Relaxed structures: amorphous Si58Ca28Zr14 oxynitride with 26% N

A learned potential made each cell by melting and quenching, and DFT then relaxed it at 0 K.

A cell of the glass, with its volume free (Ca11N16O45Si23Zr6), relaxed in r2SCAN+rVV10:
101
Lattice="10.8487 0 0 0 10.8487 0 0 0 10.8487" pbc="T T T"
O 0.018 2.447 0.141
O 10.586 10.696 0.16
O 7.635 0.406 0.27
O 7.249 2.895 0.485
Si 6.443 1.421 0.607
Ca 1.464 9.291 0.573
Zr 1.892 3.303 0.657
Ca 4.803 8.249 0.781
O 1.911 7.102 0.904
O 4.006 3.338 1.029
Si 5.046 4.598 0.959
O 4.137 5.979 1.296
O 8.962 6.833 1.319
Si 8.246 8.322 1.537
Ca 8.597 4.672 1.731
Ca 9.344 0.902 1.753
Ca 3.695 0.996 1.881
Si 2.583 6.096 1.941
O 1.824 4.707 2.064
O 6.221 4.658 2.065
O 6.689 8.138 2.063
O 5.947 1.279 2.172
O 1.799 2.112 2.359
N 3.754 9.535 2.395
N 9.11 9.369 2.505
O 10.097 2.977 2.818
O 1.06 9.394 2.844
O 2.763 6.561 3.486
Si 10.393 9.56 3.533
Si 2.563 9.667 3.544
Ca 6.079 6.366 3.612
Ca 6.016 9.832 3.589
Ca 6.01 3.04 3.945
N 10.332 0.345 4.076
Zr 0.979 1.988 4.087
Si 9.153 3.211 4.115
N 8.19 4.543 4.051
O 2.483 0.406 4.15
O 8.272 1.843 4.213
O 4.474 4.692 4.289
Si 3.057 5.369 4.612
O 10.58 8.669 4.94
N 1.807 4.302 5.049
O 5.177 8.023 4.957
Si 8.894 0.518 5.057
O 7.729 6.957 5.085
N 2.495 8.86 5.126
O 10.282 3.188 5.331
Si 8.351 5.525 5.422
N 7.532 10.433 5.367
O 5.01 0.026 5.591
Si 3.799 7.91 5.761
Si 0.367 4.453 5.935
N 10.002 5.695 6.025
O 3.299 6.348 5.965
Si 0.984 8.782 5.966
Si 6.443 0.597 6.247
O 1.268 1.58 6.232
N 6.492 2.248 6.162
O 3.661 2.332 6.246
Zr 3.171 0.429 6.312
O 9.532 0.768 6.56
O 7.458 4.829 6.597
Ca 6.994 8.251 6.658
O 0.971 10.123 6.908
Si 0.198 0.751 7.149
O 0.802 7.572 7.061
Si 6.742 3.477 7.242
O 3.944 8.673 7.222
Zr 2.979 3.809 7.299
Si 10.199 6.8 7.316
O 0.902 4.086 7.436
O 5.2 4.236 7.624
O 8.972 7.741 7.86
O 6.545 10.84 7.876
N 3.784 0.388 8.31
N 5.597 6.952 8.445
N 7.587 3.106 8.637
N 0.006 1.159 8.719
O 3.317 5.468 8.741
O 10.505 5.943 8.675
Si 4.462 8.141 8.691
Si 4.992 5.439 8.784
Si 5.306 0.025 8.973
Ca 10.13 3.595 9.041
O 2.957 2.883 9.147
Ca 8.805 10.519 9.405
O 5.311 9.329 9.523
Si 3.452 1.404 9.637
Zr 1.598 6.53 9.685
O 3.181 7.998 9.698
Si 7.211 3.923 10.008
Zr 9.193 6.995 10.07
O 0.113 7.902 10.139
N 5.693 4.754 10.216
Si 0.562 1.045 10.283
N 5.134 1.137 10.31
O 8.492 4.967 10.315
O 1.125 4.793 10.382
N 2.239 0.937 10.731
O 8.188 8.646 10.711

A cell of the glass, with its volume free (Ca12N16O46Si24Zr5), relaxed in r2SCAN+rVV10:
103
Lattice="11.2319 0 0 0 11.2319 0 0 0 11.2319" pbc="T T T"
Si 1.842 9.241 0.048
O 7.419 3.548 0.226
Si 4.207 1.809 0.321
Zr 1.315 2.662 0.345
N 10.67 3.823 0.33
O 6.88 7.34 0.374
O 2.102 4.622 0.489
O 1.087 7.883 0.484
N 4.901 5.115 0.842
N 9.95 6.518 0.804
O 5.252 0.698 0.86
O 7.442 10.345 0.937
Si 5.858 10.405 0.869
Si 3.428 4.523 1.34
O 2.567 9.947 1.366
Si 10.176 5.01 1.465
N 3.495 2.69 1.58
Ca 8.832 8.437 1.583
O 0.677 1.678 1.768
Ca 5.496 6.931 2.184
O 5.152 9.676 2.186
Ca 7.773 2.321 2.32
O 8.836 4.444 2.312
Si 3.559 9.363 2.579
O 0.079 5.104 2.669
O 3.387 7.79 2.685
O 10.207 10.365 2.744
Ca 1.088 11.113 2.78
O 5.755 2.913 3.049
O 3.486 4.65 3.025
Si 4.177 3.097 3.096
O 8.709 7.22 3.518
O 3.111 10.194 3.91
Zr 8.246 5.15 4.088
O 6.314 5.772 4.199
O 7.342 0.881 4.338
Si 0.166 5.016 4.252
Si 9.952 10.572 4.324
O 3.66 2.638 4.575
O 0.51 3.437 4.597
O 5.19 8.057 4.741
O 8.638 9.687 4.724
O 1.429 1.016 4.845
O 1.439 5.814 4.831
Ca 6.42 10.014 4.753
N 9.99 1.051 4.851
N 8.162 3.318 4.89
Ca 2.789 7.693 4.912
O 10.098 5.611 5.024
Zr 9.779 7.901 5.079
Si 8.445 1.712 5.208
Si 0.172 1.95 5.215
N 11.148 9.661 5.153
Ca 5.794 2.355 5.292
Si 5.473 6.59 5.35
Zr 2.773 4.361 5.479
N 4.074 5.772 5.798
Zr 2.853 11.206 5.935
N 4.843 0.23 6.281
O 8.565 7.525 6.54
O 2.192 9.39 6.525
O 0.066 7.683 6.749
Si 0.551 9.231 6.677
O 0.107 2.376 6.811
O 6.256 6.652 6.799
O 8.108 1.434 6.87
N 6.761 9.463 7.132
N 2.668 3.736 7.412
Si 7.203 7.877 7.428
O 5.851 2.904 7.531
Si 5.587 10.545 7.52
O 2.154 1.145 7.597
Si 1.437 2.673 7.84
Si 6.993 1.891 7.998
O 0.107 10.087 8.013
Ca 4.639 5.376 8.111
Ca 9.847 6.81 8.323
O 4.377 9.94 8.44
Ca 9.996 1.505 8.456
O 6.291 0.514 8.578
Ca 4.08 1.744 8.559
N 7.698 7.535 8.989
O 7.943 2.539 9.157
N 0.558 3.018 9.301
O 9.366 4.588 9.335
N 4.992 7.287 9.468
Si 10.849 9.915 9.61
Si 4.437 8.826 9.667
O 9.659 11.016 9.693
N 6.592 5.071 9.764
O 0.235 5.928 9.835
Si 7.952 4.018 9.921
Ca 7.831 9.735 9.857
Si 10.933 4.356 9.997
N 10.303 8.397 10.015
Si 6.553 6.893 10.057
O 2.921 8.864 10.188
O 2.969 1.427 10.596
O 5.08 2.844 10.567
O 5.392 9.7 10.722
O 0.833 10.358 10.656
Si 11.019 7.176 10.958
Si 5.871 4.225 11.107

A cell of the glass, with its volume free (Ca11N16O45Si23Zr6), relaxed in r2SCAN+rVV10:
101
Lattice="10.9608 0 0 0 10.9608 0 0 0 10.9608" pbc="T T T"
Ca 6.384 10.815 0.14
N 1.145 6.398 0.315
Ca 1.987 0.105 0.433
Si 0.083 7.799 0.433
O 4.476 9.301 0.396
O 7.455 8.733 0.511
O 8.337 0.587 0.827
O 4.206 4.007 0.825
Si 0.643 4.867 0.934
N 1.627 3.777 1.675
O 7.887 4.55 1.671
N 10.295 5.309 2.018
N 9.85 2.484 2.078
Si 3.219 3.471 2.057
N 10.737 8.087 2.096
Si 7.473 9.024 2.089
Si 9.177 0.599 2.227
Ca 5.777 5.383 2.173
N 2.197 9.573 2.174
N 10.88 0.178 2.341
O 3.038 1.849 2.317
O 6.111 9.848 2.41
Si 9.217 3.977 2.502
O 4.463 7.095 2.587
Zr 4.047 9.001 2.572
O 7.386 7.501 2.67
Si 0.593 9.588 2.702
O 8.621 9.9 2.801
Zr 0.769 2.167 3.139
Si 10.646 6.682 3.092
O 4.11 4.056 3.308
O 8.009 1.214 3.419
O 8.66 3.805 4.045
O 9.331 6.505 4.098
N 1.056 6.553 4.149
Si 7.783 6.974 4.141
O 0.661 3.832 4.312
O 0.535 9.251 4.335
Ca 4.112 1.927 4.364
O 4.66 10.594 4.387
Si 8.663 2.219 4.516
O 6.737 5.866 4.575
Ca 4.074 6.186 4.63
Ca 7.012 10.513 4.64
O 1.937 1.314 4.762
O 10.17 1.679 4.826
N 3.17 8.415 4.781
Si 1.513 8.07 4.888
O 7.892 8.278 5.148
Si 1.043 5.103 5.244
Si 3.955 9.678 5.525
O 2.552 4.994 5.846
N 7.929 2.144 6.007
Ca 8.538 4.785 6.118
Si 1.866 0.842 6.28
O 5.073 2.477 6.33
N 10.797 5.457 6.415
O 1.11 7.982 6.509
O 5.209 9.233 6.516
O 3.054 10.656 6.505
Si 8.371 8.643 6.675
N 8.306 10.298 6.749
O 0.549 0.107 6.868
Zr 9.835 1.292 6.9
O 4.814 6.624 6.901
Si 6.577 2.473 7.04
Si 0.082 6.867 7.194
O 2.298 2.015 7.336
Ca 4.224 4.504 7.276
O 9.636 7.835 7.418
N 6.844 4.094 7.535
O 7.185 7.832 7.543
Si 5.513 7.916 7.457
O 10.604 2.851 7.806
Si 7.683 0.068 8.201
Ca 4.182 0.927 8.189
N 6.442 1.186 8.182
Ca 1.143 9.43 8.458
O 9.061 0.812 8.707
O 0.766 6.808 8.681
Zr 1.285 2.921 8.949
O 5.249 8.343 9.018
Si 6.844 4.466 9.146
O 7.382 9.881 9.285
O 3.161 10.11 9.301
O 5.241 4.311 9.534
N 2.572 4.762 9.455
O 2.995 7.528 9.725
Zr 7.907 7.945 9.725
O 3.428 2.352 9.809
N 7.338 6.012 9.759
Si 1.926 6.31 9.763
Si 3.945 8.823 9.917
O 0.787 1.445 10.029
O 7.945 3.586 10.033
Si 3.835 3.866 10.199
Ca 9.579 1.955 10.55
O 10.727 4.198 10.582
O 0.527 9.1 10.567
O 9.607 7.203 10.654
Zr 8.877 5.179 10.945

A cell of the glass, with its volume free (Ca11N16O45Si23Zr6), relaxed in r2SCAN+rVV10:
101
Lattice="11.0052 0 0 0 11.0052 0 0 0 11.0052" pbc="T T T"
N 8.937 5.561 0.07
O 6.332 6.616 0.129
O 2.996 10.103 0.078
Si 5.305 5.377 0.783
Si 1.839 9.057 0.757
Si 6.54 8.046 0.957
O 5.183 8.977 1.007
N 1.057 1.875 1.148
Ca 7.384 2.186 1.162
O 6.338 4.231 1.208
Ca 3.335 1.018 1.44
O 0.771 9.901 1.63
O 2.592 7.983 1.651
O 10.048 7.682 1.772
O 4.737 6.225 2.046
O 5.591 1.048 2.18
Ca 8.026 5.811 2.365
O 7.108 7.917 2.43
Si 0.293 2.109 2.595
O 9.705 2.718 2.71
O 8.076 0.612 3.023
O 2.939 4.766 3.132
Ca 6.504 10.069 3.078
O 0.955 6.59 3.178
Zr 3.163 6.791 3.182
Si 0.798 10.302 3.236
Si 10.686 7.593 3.255
N 10.846 0.69 3.49
O 2.332 10.634 3.527
Si 5.243 1.769 3.582
N 3.635 2.102 3.61
O 1.117 3.069 3.624
Si 9.282 1.393 3.68
O 6.273 2.998 3.932
Si 2.722 3.396 3.9
O 9.476 6.816 4.119
N 0.126 8.987 4.169
O 7.105 5.476 4.415
O 4.256 8.129 4.459
O 5.42 0.609 4.735
Ca 0.653 5.025 4.682
Si 6.372 4.206 5.001
O 9.045 1.847 5.228
O 2.721 6.225 5.315
O 6.923 9.645 5.373
Ca 2.818 0.527 5.454
O 2.57 3.72 5.55
Ca 6.442 7.37 5.574
Si 9.49 6.522 5.786
Si 0.534 8.639 5.869
N 5.033 4.662 5.974
N 9.711 4.885 5.971
O 0.126 6.999 6.037
Si 3.676 8.493 5.974
Si 5.855 10.683 6.01
Si 3.384 5.036 6.171
N 2.112 8.937 6.317
Ca 8.798 10.826 6.323
O 7.098 3.533 6.427
O 4.427 9.981 6.368
Zr 9.207 3.204 6.834
N 8.492 7.396 6.82
O 4.498 7.476 6.981
N 10.548 9.365 7.052
O 6.47 0.555 7.186
O 0.354 3.235 7.228
O 1.555 0.777 7.341
Si 5.801 4.024 7.418
O 3.11 5.209 7.806
Si 0.453 1.773 7.944
Ca 0.414 5.449 7.881
Si 9.343 8.508 7.89
N 9.791 1.325 7.991
O 4.958 2.818 8.059
N 6.274 5.211 8.472
Ca 1.444 9.775 8.455
N 8.401 9.889 8.635
O 9.217 4.423 8.729
Zr 4.669 6.537 8.796
O 6.582 7.812 8.825
Zr 5.767 1.174 9.186
N 9.724 7.435 9.169
Si 8.969 0.504 9.29
Zr 7.916 6.197 9.281
O 1.037 2.083 9.497
Si 6.994 9.287 9.452
Ca 3.208 3.37 9.591
N 5.509 10.129 9.599
O 3.847 8.023 9.85
N 7.611 1.278 9.95
O 0.358 5.133 10.16
Si 9.859 4.401 10.271
O 10.241 0.378 10.414
O 4.373 1.737 10.498
O 4.257 5.171 10.544
O 1.055 8.439 10.478
Si 4.404 9.344 10.592
Si 0.087 1.743 10.817
O 9.908 2.911 10.872
Zr 10.586 7.008 10.928
O 7.549 8.865 10.969

A cell of the glass, with its volume free (Ca11N16O45Si24Zr5), relaxed in r2SCAN+rVV10:
101
Lattice="11.0209 0 0 0 11.0209 0 0 0 11.0209" pbc="T T T"
N 7.131 5.857 0.034
Ca 0.997 5.655 0.136
O 7.938 1.743 0.172
O 2.042 3.659 0.23
O 6.687 9.19 0.152
Si 9.337 0.973 0.377
N 2.192 7.984 0.393
Ca 1.693 1.33 0.628
O 10.466 2.11 0.579
O 5.788 3.235 1.117
Si 8.5 5.802 1.093
N 5.893 0.502 1.277
Si 6.77 1.987 1.271
O 4.25 5.52 1.289
O 8.722 7.281 1.695
Si 1.446 8.447 1.786
O 0.537 9.858 1.763
O 9.307 0.212 1.933
Ca 6.375 7.856 1.87
O 8.61 4.508 2.037
O 0.597 7.073 2.144
N 3.21 1.009 2.417
Zr 10.1 3.145 2.423
Si 4.681 0.266 2.515
O 0.27 4.677 2.538
O 4.569 9.632 2.581
O 7.592 2.118 2.68
Si 3.932 5.696 2.848
Si 10.727 10.872 2.797
N 0.493 1.407 3.067
O 2.277 8.632 3.193
Si 0.827 5.995 3.407
N 4.619 7.198 3.394
O 7.369 9.229 3.439
Zr 7.503 0.101 3.547
Si 2.165 1.392 3.625
O 7.064 6.126 3.626
N 2.449 5.484 3.659
Si 3.844 8.667 3.684
O 5.511 0.585 3.909
Ca 8.975 7.693 3.982
Ca 7.448 3.915 4.107
O 10.247 10.025 4.058
N 4.8 4.756 4.157
O 9.657 3.097 4.335
O 2.483 2.91 4.387
Si 5.683 6.299 4.428
N 0.134 6.756 4.709
Si 3.203 4.392 4.816
O 1.952 0.465 4.957
Ca 1.075 9.24 5.147
O 8.066 0.916 5.218
O 3.72 9.113 5.231
Zr 0.26 2.35 5.439
Ca 4.089 0.269 5.847
O 5.826 6.956 5.864
Si 10.512 5.948 6.074
N 8.86 6.442 6.056
N 0.237 4.349 6.189
N 3.129 4.654 6.563
Si 8.523 1.208 6.718
O 10.15 1.314 6.718
O 1.664 2.381 6.931
O 5.992 0.585 6.98
O 5.739 3.931 7.175
Si 1.574 3.995 7.198
O 0.207 9.181 7.169
O 7.961 2.613 7.297
Zr 7.397 6.969 7.27
Ca 4.268 8.293 7.425
O 0.166 6.513 7.517
O 6.489 8.995 7.669
O 8.346 10.94 7.723
Si 4.45 4.886 7.761
Si 6.744 10.557 7.943
O 3.657 10.622 7.974
Si 7.139 3.746 8.122
Si 0.537 7.934 8.106
O 5.121 6.301 8.189
N 7.95 5.157 8.336
Ca 10.831 10.995 8.455
Ca 5.022 1.915 8.564
O 2.152 7.993 8.608
O 1.453 4.144 8.824
O 8.373 7.494 9.128
N 4.011 4.206 9.272
Si 3.086 0.024 9.44
O 6.387 0.112 9.463
O 6.541 3.262 9.541
N 2.992 1.703 9.665
Si 8.276 5.982 9.731
O 0.039 8.221 9.679
Si 2.614 3.343 9.773
N 1.603 10.427 9.913
Si 1.652 8.769 10.077
O 9.615 10.867 10.335
O 4.208 10.376 10.537
Zr 5.425 4.646 10.826
O 9.586 5.668 10.782
Ca 8.972 8.786 10.853
Si 5.801 10.478 10.865

A cell of the glass, with its volume free (Ca11N16O45Si23Zr6), relaxed in r2SCAN+rVV10:
101
Lattice="10.9751 0 0 0 10.9751 0 0 0 10.9751" pbc="T T T"
Si 6.235 6.335 0.424
Si 0.506 7.852 0.419
O 0.368 9.47 0.368
Zr 1.251 3.232 0.591
O 8.253 1.266 0.659
Ca 9.133 5.064 0.654
O 10.009 7.274 0.74
N 5.27 5 0.798
O 1.699 0.98 0.853
Si 9.793 1.63 1.041
N 6.641 10.083 1.111
Zr 8.437 8.565 1.218
O 1.231 5.077 1.298
O 4.085 0.13 1.435
O 10.325 3.033 1.717
N 7.321 6.881 1.653
O 1.56 7.609 1.669
N 3.155 2.896 1.753
O 7.695 3.685 1.761
Si 2.888 1.249 1.969
O 6.046 1.583 2.145
Si 5.622 10.971 2.092
O 10.036 0.534 2.297
Zr 4.358 4.405 2.41
Si 1.653 6.122 2.447
Si 7.062 2.718 2.827
O 3.157 5.898 2.983
Ca 1.594 9.552 3.091
O 5.552 8.016 3.159
Si 7.116 7.433 3.266
N 8.423 8.671 3.259
N 2.411 0.787 3.524
O 0.578 6.058 3.618
O 8.168 1.892 3.699
O 5.905 3.494 3.705
O 5.34 10.513 3.657
Si 9.594 1.077 3.803
Ca 10.394 4.249 4.089
Si 4.841 8.993 4.214
O 3.284 8.845 4.459
O 0.037 8.87 4.454
N 10.79 1.971 4.589
Si 9.419 9.109 4.637
Si 1.5 1.641 4.662
N 7.184 6.55 4.676
O 9.324 10.816 4.848
Ca 4.564 1.445 4.894
O 2.33 3.079 4.895
Ca 6.72 4.561 5.607
Ca 1.278 6.964 5.568
O 5.787 8.782 5.613
O 8.833 3.873 5.671
Si 7.383 7.623 5.943
O 1.458 0.825 6.094
N 8.783 8.492 6.066
N 4.646 3.344 6.219
Si 3.052 3.857 6.183
O 2.747 5.4 6.344
O 0.022 5.203 6.403
O 4.406 10.834 6.493
Zr 10.445 1.17 6.814
Si 9.735 4.357 6.917
Si 5.403 9.688 6.981
Ca 2.366 10.151 7.224
O 6.596 2.004 7.311
O 6.777 7.209 7.367
O 6.84 10.271 7.41
O 2.353 3.093 7.5
O 1.596 8.01 7.557
Si 5.46 3.156 7.662
N 10.341 2.964 7.811
O 8.779 0.632 7.881
O 8.84 5.324 7.894
Si 7.178 0.738 8.153
N 6.167 4.603 8.162
O 4.784 8.776 8.159
Ca 9.126 9.285 8.199
O 0.176 10.688 8.206
Ca 1.375 5.076 8.429
Zr 5.412 6.706 8.772
Si 2.961 2.425 8.854
O 4.581 2.544 8.915
Si 7.681 4.83 8.966
O 3.332 6.627 9.007
Si 2.225 7.825 9.024
O 2.548 0.887 9.059
Si 9.926 3.031 9.497
N 6.535 0.598 9.701
O 2.522 9.311 9.652
N 8.316 3.478 9.78
O 2.378 3.447 9.937
N 7.261 6.093 10.027
O 1.014 7.197 9.991
O 10.844 4.261 10.14
Zr 0.971 10.962 10.082
Ca 4.718 9.767 10.321
O 8.621 9.801 10.448
N 10.594 1.676 10.467
O 5.359 7.586 10.679
Ca 6.32 2.9 10.855
Si 7.521 10.956 10.891
